Relaxed crystal structures

GaTi4Se4S4 (F-43m), relaxed in r2SCAN:
{"group": "F-43m", "cell": {"a": 10.363}, "sites": [["Ga", "4a", 0, 0, 0], ["Ti", "16e", 0.3925, 0.3925, 0.3925], ["Se", "16e", 0.1339, 0.1339, 0.1339], ["S", "16e", 0.6208, 0.6208, 0.6208]]}

GaZr4Se4S4 (F-43m), relaxed in r2SCAN:
{"group": "F-43m", "cell": {"a": 10.752}, "sites": [["Ga", "4a", 0, 0, 0], ["Zr", "16e", 0.3902, 0.3902, 0.3902], ["Se", "16e", 0.13, 0.13, 0.13], ["S", "16e", 0.6247, 0.6247, 0.6247]]}

CuHf4Se4S4 (F-43m), relaxed in r2SCAN:
{"group": "F-43m", "cell": {"a": 10.673}, "sites": [["Cu", "4a", 0, 0, 0], ["Hf", "16e", 0.3809, 0.3809, 0.3809], ["Se", "16e", 0.1279, 0.1279, 0.1279], ["S", "16e", 0.6184, 0.6184, 0.6184]]}

CuZr4Se4S4 (F-43m), relaxed in r2SCAN:
{"group": "F-43m", "cell": {"a": 10.769}, "sites": [["Cu", "4a", 0, 0, 0], ["Zr", "16e", 0.3806, 0.3806, 0.3806], ["Se", "16e", 0.1273, 0.1273, 0.1273], ["S", "16e", 0.6178, 0.6178, 0.6178]]}

CuHf4S8 (F-43m), relaxed in r2SCAN:
{"group": "F-43m", "cell": {"a": 10.325}, "sites": [["Cu", "4a", 0, 0, 0], ["Hf", "16e", 0.3775, 0.3775, 0.3775], ["S", "16e", 0.1281, 0.1281, 0.1281], ["S", "16e", 0.6225, 0.6225, 0.6225]]}

ZnHf4S8 (F-43m), relaxed in r2SCAN:
{"group": "F-43m", "cell": {"a": 10.362}, "sites": [["Zn", "4a", 0, 0, 0], ["Hf", "16e", 0.3805, 0.3805, 0.3805], ["S", "16e", 0.1298, 0.1298, 0.1298], ["S", "16e", 0.6234, 0.6234, 0.6234]]}

CuHf4S8 (P3m1), relaxed in r2SCAN:
{"group": "P3m1", "cell": {"a": 7.251, "c": 6.064}, "sites": [["Hf", "1a", 0, 0, 0], ["Hf", "3d", 0.4974, 0.5026, -0.0141], ["S", "3d", 0.1674, 0.8326, 0.2286], ["S", "1c", "2/3", "1/3", 0.2276], ["S", "3d", 0.8364, 0.1636, 0.7446], ["S", "1b", "1/3", "2/3", 0.743], ["Cu", "1c", "2/3", "1/3", 0.6037]]}

CuHf4S8 (Pmma), relaxed in r2SCAN:
{"group": "Pmma", "cell": {"a": 7.295, "b": 7.32, "c": 10.325}, "sites": [["Cu", "2e", 0.25, 0, 0.1249], ["Hf", "2b", 0, 0.5, 0], ["Hf", "2c", 0, 0, 0.5], ["Hf", "4k", 0.25, 0.2564, 0.7471], ["S", "4k", 0.25, 0.2546, 0.9972], ["S", "4i", 0.0071, 0, 0.7486], ["S", "4k", 0.25, 0.2422, 0.5034], ["S", "4j", 0.5048, 0.5, 0.246]]}
